Relaxed structures: Fd-3m Mg2GeO4(110) on F-43m BAs(110)

1 cell of Mg2GeO4(110) on 3 of BAs(110), with [1-10] along [1-1-2]; the film is strained by +0.7% and +0.7% in the plane and −0.2% along its normal. The learned potential PET-MAD placed the film on the substrate, for up to three pairs of terminations. DFT then relaxed up to 6 Å on each side of the interface, with the rest of the substrate held and the rest of the film rigid, and the same atoms of each slab alone.

The interface (42 As, 42 B, 14 Ge, 28 Mg and 56 O atoms), relaxed in r2SCAN+rVV10:
182
Lattice="3.3803 4.7805 0 -6.7606 4.7805 0 0 0 57.6" pbc="T T F"
As -0.003 1.116 6.864
As -3.384 5.897 6.864
As -0.003 5.897 6.864
B -1.693 2.119 7.391
B -5.073 6.899 7.391
B -1.693 6.899 7.391
As -5.071 3.611 8.706
As -1.69 3.611 8.706
As 1.69 3.611 8.706
B -3.381 4.776 8.69
B -0.001 4.776 8.69
B -3.381 9.556 8.69
As 0.003 1.188 10.392
B -1.688 2.383 10.409
As -3.378 5.969 10.392
As 0.003 5.969 10.392
B -5.068 7.164 10.409
B -1.688 7.164 10.409
B 0 0 12.084
As -5.07 3.585 12.084
As -1.69 3.585 12.084
As 1.69 3.585 12.084
B -3.38 4.78 12.084
B 0 4.78 12.084
As 0 1.195 13.774
B -1.69 2.39 13.774
B 1.69 2.39 13.774
As -3.38 5.976 13.774
As 0 5.976 13.774
B -1.69 7.171 13.774
B 0 0 15.464
As -5.07 3.585 15.464
As -1.69 3.585 15.464
As 1.69 3.585 15.464
B -3.38 4.78 15.464
B 0 4.78 15.464
As 0 1.195 17.154
B -1.69 2.39 17.154
B 1.69 2.39 17.154
As -3.38 5.976 17.154
As 0 5.976 17.154
B -1.69 7.171 17.154
B 0 0 18.845
As -5.07 3.585 18.845
As -1.69 3.585 18.845
As 1.69 3.585 18.845
B -3.38 4.78 18.845
B 0 4.78 18.845
As 0 1.195 20.535
B -1.69 2.39 20.535
B 1.69 2.39 20.535
As -3.38 5.976 20.535
As 0 5.976 20.535
B -1.69 7.171 20.535
B 0 0 22.225
As -5.07 3.585 22.225
As -1.69 3.585 22.225
As 1.69 3.585 22.225
B -3.38 4.78 22.225
B 0 4.78 22.225
As 0 1.195 23.915
B -1.69 2.39 23.915
B 1.69 2.39 23.915
As -3.38 5.976 23.915
As 0 5.976 23.915
B -1.69 7.171 23.915
As -1.698 3.568 25.614
As 1.707 3.603 25.618
B -6.737 4.787 25.593
B -3.383 4.761 25.583
B -0.004 4.756 25.616
As -1.679 8.354 25.573
B -1.646 7.122 27.191
As 0.019 1.285 27.267
B -1.731 2.351 27.281
As 0.002 5.892 27.338
As -3.361 6.007 27.292
B 1.722 2.45 27.351
B -3.344 4.461 28.579
B -3.295 9.454 28.659
As -1.681 8.316 28.899
As -1.774 3.34 29.114
As 1.753 3.725 29.082
B -0.286 4.781 29.261
O -0.598 5.482 30.388
O -4.314 7.521 30.481
Mg -2.45 6.576 30.64
Ge -4.968 4.663 31.808
O -3.093 5.161 31.842
O 0.134 2.864 31.948
O 1.847 5.156 31.923
Mg -1.435 4.032 32.05
Mg 0.242 6.357 32.014
O -1.409 7.569 31.99
Ge 1.766 3.429 32.071
Mg -0.587 1.55 33.283
O -2.3 2.794 33.378
O -5.682 5.184 33.438
O -0.613 5.201 33.431
Mg -2.295 6.377 33.406
O -3.995 7.546 33.367
O 0.227 2.794 34.828
Ge -3.163 3.386 34.835
O -3.141 5.168 34.83
O 1.914 5.173 34.827
Mg -4.849 6.358 34.841
Mg -3.142 8.771 34.833
Ge 0.242 4.569 34.867
O -1.457 7.564 34.858
Mg -0.619 1.59 36.29
O -2.32 2.791 36.299
O -5.68 5.173 36.28
O -0.611 5.173 36.299
Mg -2.311 6.371 36.29
O -4.01 7.572 36.281
O 0.244 2.779 37.74
Ge 1.917 3.391 37.741
Mg -1.464 3.981 37.74
Ge -4.848 4.574 37.74
O -3.174 5.184 37.741
O 1.925 5.18 37.74
Mg 0.226 6.372 37.74
O -1.475 7.565 37.741
Mg -0.621 1.591 39.192
O -2.32 2.792 39.183
O -5.681 5.173 39.2
O -0.609 5.173 39.182
Mg -2.31 6.371 39.191
O -4.01 7.571 39.2
O 0.215 2.784 40.642
Ge -3.153 3.391 40.642
Ge 0.223 4.574 40.642
O -3.146 5.18 40.642
O 1.896 5.184 40.642
Mg -4.845 6.372 40.642
O -1.446 7.559 40.642
Mg -3.154 8.762 40.642
Mg -0.619 1.59 42.093
O -2.32 2.791 42.102
O -5.68 5.173 42.083
O -0.611 5.173 42.102
Mg -2.311 6.371 42.093
O -4.01 7.572 42.084
O 0.244 2.779 43.543
Ge 1.917 3.391 43.544
Mg -1.464 3.981 43.543
Ge -4.848 4.574 43.543
O -3.174 5.184 43.544
O 1.925 5.18 43.543
Mg 0.226 6.372 43.543
O -1.475 7.565 43.544
Mg -0.621 1.591 44.995
O -2.32 2.792 44.986
O -5.681 5.173 45.003
O -0.609 5.173 44.985
Mg -2.31 6.371 44.994
O -4.01 7.571 45.003
O 0.2 2.79 46.434
Ge 0.24 4.568 46.441
O 1.903 5.199 46.434
Mg -4.865 6.43 46.429
Mg -3.216 8.761 46.428
Ge -3.115 3.355 46.461
O -3.179 5.145 46.488
O -1.443 7.6 46.487
O -5.729 5.204 47.822
O -0.643 5.193 47.835
Mg -2.294 6.359 47.89
O -3.96 7.539 47.886
Mg -0.629 1.598 48.035
O -2.35 2.815 47.998
Ge -4.666 4.454 48.92
O 0.253 2.816 49.309
O 1.896 5.144 49.309
Ge 1.913 3.389 49.411
Mg -1.279 4.026 49.389
O -3.181 5.136 49.391
Mg 0.246 6.184 49.387
O -1.432 7.606 49.389
O -0.938 5.403 50.692
Mg -2.48 6.493 50.755
O -4.006 7.577 50.781

The strained slab of Fd-3m Mg2GeO4(110) alone (14 Ge, 28 Mg and 56 O atoms), relaxed in r2SCAN+rVV10:
98
Lattice="3.3803 4.7805 0 -6.7606 4.7805 0 0 0 33.6" pbc="T T F"
Mg -2.441 6.47 6.652
O -3.976 7.556 6.66
O -0.897 5.378 6.753
Ge 1.947 3.366 8.032
Mg -1.244 4.004 8.048
O -3.152 5.12 8.05
Mg 0.282 6.162 8.049
O 0.286 2.795 8.135
O 1.932 5.122 8.135
O -1.406 7.589 8.051
Ge -4.634 4.434 8.519
Mg -0.595 1.578 9.411
O -2.315 2.794 9.45
Mg -2.262 6.342 9.537
O -5.693 5.183 9.624
O -0.606 5.171 9.605
O -3.93 7.521 9.561
O 0.233 2.77 11.008
Ge -3.084 3.337 10.984
Ge 0.274 4.548 11.004
O -3.139 5.127 10.96
O 1.937 5.178 11.009
Mg -4.83 6.408 11.014
O -1.41 7.574 10.96
Mg -3.18 8.74 11.014
Mg -0.585 1.569 12.449
O -5.645 5.152 12.44
O -3.976 7.551 12.441
O -2.286 2.77 12.458
O -0.576 5.152 12.459
Mg -2.277 6.351 12.45
O 0.279 2.758 13.9
Ge 1.952 3.37 13.901
Mg -1.43 3.96 13.9
Ge -4.813 4.553 13.9
O -3.14 5.163 13.9
O 1.959 5.159 13.9
Mg 0.26 6.351 13.9
O -1.44 7.544 13.9
O -2.285 2.771 15.342
O -0.575 5.152 15.342
Mg -0.587 1.57 15.352
O -5.647 5.152 15.36
Mg -2.275 6.35 15.351
O -3.976 7.551 15.36
O 0.25 2.764 16.802
Ge -3.119 3.37 16.802
Ge 0.257 4.553 16.802
O -3.111 5.159 16.802
O 1.931 5.163 16.802
Mg -4.81 6.351 16.801
O -1.411 7.539 16.802
Mg -3.12 8.741 16.802
O -5.645 5.152 18.243
O -3.976 7.551 18.244
Mg -0.585 1.569 18.252
O -2.286 2.77 18.261
O -0.576 5.152 18.262
Mg -2.277 6.351 18.253
O 0.279 2.758 19.703
Ge 1.952 3.37 19.704
Mg -1.43 3.96 19.703
Ge -4.813 4.553 19.703
O -3.14 5.163 19.703
O 1.959 5.159 19.703
Mg 0.26 6.351 19.703
O -1.44 7.544 19.703
O -2.285 2.771 21.145
O -0.575 5.152 21.145
Mg -0.587 1.57 21.154
O -5.647 5.152 21.163
Mg -2.275 6.35 21.154
O -3.976 7.551 21.163
O 0.234 2.769 22.594
Ge -3.081 3.334 22.621
Ge 0.274 4.547 22.601
O -3.144 5.124 22.648
O 1.938 5.178 22.594
Mg -4.83 6.409 22.588
O -1.408 7.579 22.646
Mg -3.182 8.741 22.588
O -5.694 5.184 23.982
O -0.608 5.172 23.995
Mg -2.259 6.338 24.05
O -3.925 7.518 24.045
Mg -0.595 1.578 24.195
O -2.316 2.794 24.158
Ge -4.631 4.433 25.08
O 0.288 2.796 25.469
Mg -1.245 4.005 25.549
O 1.93 5.123 25.469
Mg 0.28 6.163 25.547
O -1.398 7.585 25.548
Ge 1.947 3.368 25.571
O -3.147 5.115 25.55
O -0.903 5.382 26.851
Mg -2.445 6.472 26.914
O -3.972 7.556 26.941

The interface (42 As, 42 B, 14 Ge, 28 Mg and 56 O atoms), relaxed in r2SCAN+rVV10:
182
Lattice="3.3803 4.7805 0 -6.7606 4.7805 0 0 0 57.6" pbc="T T F"
As -0.003 1.116 6.764
As -3.384 5.897 6.764
As -0.003 5.897 6.764
B -1.693 2.119 7.291
B -5.073 6.899 7.291
B -1.693 6.899 7.291
As -5.071 3.611 8.606
As -1.69 3.611 8.606
As 1.69 3.611 8.606
B -3.381 4.776 8.59
B -0.001 4.776 8.59
B -3.381 9.556 8.59
As 0.003 1.188 10.292
B -1.688 2.383 10.309
As -3.378 5.969 10.292
As 0.003 5.969 10.292
B -5.068 7.164 10.309
B -1.688 7.164 10.309
B 0 0 11.984
As -5.07 3.585 11.984
As -1.69 3.585 11.984
As 1.69 3.585 11.984
B -3.38 4.78 11.984
B 0 4.78 11.984
As 0 1.195 13.674
B -1.69 2.39 13.674
B 1.69 2.39 13.674
As -3.38 5.976 13.674
As 0 5.976 13.674
B -1.69 7.171 13.674
B 0 0 15.364
As -5.07 3.585 15.364
As -1.69 3.585 15.364
As 1.69 3.585 15.364
B -3.38 4.78 15.364
B 0 4.78 15.364
As 0 1.195 17.054
B -1.69 2.39 17.054
B 1.69 2.39 17.054
As -3.38 5.976 17.054
As 0 5.976 17.054
B -1.69 7.171 17.054
B 0 0 18.744
As -5.07 3.585 18.744
As -1.69 3.585 18.744
As 1.69 3.585 18.744
B -3.38 4.78 18.744
B 0 4.78 18.744
As 0 1.195 20.435
B -1.69 2.39 20.435
B 1.69 2.39 20.435
As -3.38 5.976 20.435
As 0 5.976 20.435
B -1.69 7.171 20.435
B 0 0 22.125
As -5.07 3.585 22.125
As -1.69 3.585 22.125
As 1.69 3.585 22.125
B -3.38 4.78 22.125
B 0 4.78 22.125
As 0 1.195 23.815
B -1.69 2.39 23.815
B 1.69 2.39 23.815
As -3.38 5.976 23.815
As 0 5.976 23.815
B -1.69 7.171 23.815
B 0.007 0.012 25.478
As -1.697 3.587 25.509
As 1.706 3.598 25.497
B -3.393 4.773 25.531
B -0.002 4.767 25.485
As -1.706 8.359 25.512
As 0.015 1.221 27.145
B -1.678 2.38 27.172
B 1.694 2.407 27.167
As -0.006 6.01 27.172
B -1.727 7.11 27.201
As -3.392 5.928 27.276
B 0.001 4.546 28.51
B 0.051 0.123 28.813
As -1.766 8.415 28.766
As 1.744 3.709 28.915
As -1.591 3.412 28.984
B -3.329 4.612 29.028
O -3.511 5.234 30.344
Mg -5.262 6.2 30.286
O -2.018 7.589 30.382
Mg -1.177 1.689 31.849
O -2.752 2.84 31.846
Ge -2.705 4.575 31.826
O -1.048 5.111 31.79
O -6.27 5.261 31.824
O -4.567 7.611 31.805
Ge -2.886 8.242 31.768
Mg 0.558 4.019 31.922
Mg -0.352 6.452 33.096
O -3.662 5.232 33.194
O 1.412 5.231 33.22
Mg -5.352 6.399 33.241
O -2.019 7.628 33.202
O -0.272 2.807 33.255
O -2.829 2.827 34.668
Ge -1.161 3.441 34.684
Mg -4.508 4.021 34.656
Ge 2.258 4.623 34.683
O -6.206 5.216 34.683
O -1.136 5.221 34.653
Mg -2.824 6.421 34.663
O -4.518 7.623 34.676
O -0.3 2.841 36.124
O -3.665 5.216 36.106
O 1.405 5.216 36.124
Mg -5.363 6.418 36.116
Mg -0.294 6.419 36.115
O -1.99 7.623 36.106
Mg -1.139 1.639 37.566
O -2.842 2.849 37.566
Mg 0.552 4.03 37.566
Ge -2.822 4.63 37.566
O -6.195 5.209 37.566
O -1.138 5.234 37.566
O -4.517 7.604 37.566
Ge -2.832 8.208 37.566
O -0.3 2.842 39.007
O -3.666 5.216 39.025
O 1.406 5.216 39.008
Mg -5.364 6.419 39.016
Mg -0.293 6.418 39.017
O -1.99 7.622 39.026
O -2.827 2.824 40.468
Ge -1.142 3.427 40.467
Mg -4.518 4.03 40.467
Ge 2.248 4.63 40.468
O -6.208 5.234 40.467
O -1.124 5.209 40.468
Mg -2.829 6.42 40.467
O -4.532 7.63 40.467
O -0.3 2.841 41.927
O -3.665 5.216 41.909
O 1.405 5.216 41.927
Mg -5.363 6.418 41.919
Mg -0.294 6.419 41.918
O -1.99 7.623 41.909
Mg -1.139 1.639 43.369
O -2.842 2.849 43.369
Mg 0.552 4.03 43.368
Ge -2.822 4.63 43.369
O -6.195 5.209 43.369
O -1.138 5.234 43.369
O -4.517 7.604 43.369
Ge -2.832 8.208 43.369
O -0.3 2.842 44.81
O -3.666 5.216 44.828
O 1.406 5.216 44.811
Mg -5.364 6.419 44.819
Mg -0.293 6.418 44.82
O -1.99 7.622 44.829
Ge -1.191 3.465 46.214
Ge 2.285 4.589 46.212
O -2.849 2.835 46.275
Mg -4.511 4.034 46.306
O -6.195 5.215 46.279
O -1.151 5.244 46.282
Mg -2.827 6.42 46.302
O -4.494 7.595 46.279
O -0.243 2.801 47.567
O 1.367 5.203 47.6
O -3.629 5.205 47.743
Mg -5.277 6.386 47.823
Mg -0.437 6.449 47.923
O -2.037 7.704 47.856
Mg -1.14 1.628 48.793
Mg 0.505 4.026 48.846
O -2.651 2.697 49.135
O 0.417 0.599 49.247
Ge -2.758 4.45 49.191
O -1.085 5.024 49.188
O 2.088 2.976 49.276
Ge -2.861 8.4 49.314
O -3.733 4.803 50.535
Mg -4.1 6.574 50.79
O -2.594 7.71 50.848

The strained slab of Fd-3m Mg2GeO4(110) alone (14 Ge, 28 Mg and 56 O atoms), relaxed in r2SCAN+rVV10:
98
Lattice="3.3803 4.7805 0 -6.7606 4.7805 0 0 0 34.56" pbc="T T F"
Mg -5.119 5.195 6.945
O -2.301 8.166 6.896
O -3.323 5.434 7.2
Ge -3.036 8.192 8.433
O 0.342 0.56 8.472
O 2.026 2.934 8.498
O -2.652 2.868 8.555
Ge -2.669 4.64 8.553
O -0.978 5.126 8.607
Mg -1.175 1.704 8.899
Mg 0.536 4.058 8.947
Mg -0.393 6.56 9.83
Mg -5.331 6.373 9.925
O -2.107 7.655 9.892
O -3.666 5.213 9.998
O 1.382 5.281 10.146
O -0.273 2.823 10.176
Mg -4.544 4.049 11.444
Mg -2.855 6.431 11.445
O -2.877 2.859 11.461
Ge -1.213 3.491 11.536
Ge 2.266 4.619 11.536
O -6.209 5.231 11.462
O -1.172 5.264 11.469
O -4.53 7.626 11.463
O -0.326 2.862 12.937
O -3.691 5.237 12.919
O 1.379 5.236 12.937
Mg -5.389 6.438 12.928
Mg -0.32 6.44 12.928
O -2.016 7.643 12.918
Mg -1.165 1.66 14.378
O -2.868 2.87 14.378
Mg 0.526 4.05 14.378
Ge -2.849 4.651 14.379
O -6.221 5.229 14.379
O -1.164 5.254 14.378
O -4.543 7.625 14.379
Ge -2.859 8.228 14.378
O -0.326 2.863 15.82
O -3.692 5.236 15.838
O 1.379 5.237 15.821
Mg -5.391 6.44 15.829
Mg -0.319 6.438 15.83
O -2.016 7.642 15.838
O -2.853 2.844 17.28
Ge -1.169 3.448 17.28
Mg -4.544 4.05 17.28
Ge 2.222 4.651 17.28
O -1.151 5.229 17.28
O -6.234 5.254 17.28
Mg -2.855 6.44 17.28
O -4.558 7.65 17.28
O -0.326 2.862 18.74
O -3.691 5.237 18.722
O 1.379 5.236 18.74
Mg -5.389 6.438 18.731
Mg -0.32 6.44 18.73
O -2.016 7.643 18.721
Mg -1.165 1.66 20.181
O -2.868 2.87 20.181
Mg 0.526 4.05 20.181
Ge -2.849 4.651 20.182
O -6.221 5.229 20.182
O -1.164 5.254 20.181
O -4.543 7.625 20.182
Ge -2.859 8.228 20.181
O -0.326 2.863 21.623
O -3.692 5.236 21.641
O 1.379 5.237 21.624
Mg -5.391 6.44 21.632
Mg -0.319 6.438 21.633
O -2.016 7.642 21.641
Ge -1.217 3.485 23.027
Ge 2.259 4.609 23.024
O -2.875 2.855 23.087
Mg -4.537 4.054 23.119
O -6.221 5.235 23.092
O -1.177 5.264 23.095
Mg -2.853 6.44 23.115
O -4.52 7.615 23.092
O -0.269 2.822 24.38
O 1.34 5.223 24.413
O -3.655 5.225 24.556
Mg -5.303 6.407 24.636
Mg -0.463 6.469 24.735
O -2.063 7.725 24.668
Mg -1.167 1.648 25.605
Mg 0.479 4.046 25.659
O -2.677 2.717 25.948
Ge -2.785 4.47 26.003
O -1.111 5.045 26.001
O 0.391 0.62 26.059
O 2.062 2.996 26.089
Ge -2.887 8.42 26.126
O -3.76 4.823 27.348
Mg -4.126 6.594 27.603
O -2.621 7.731 27.661
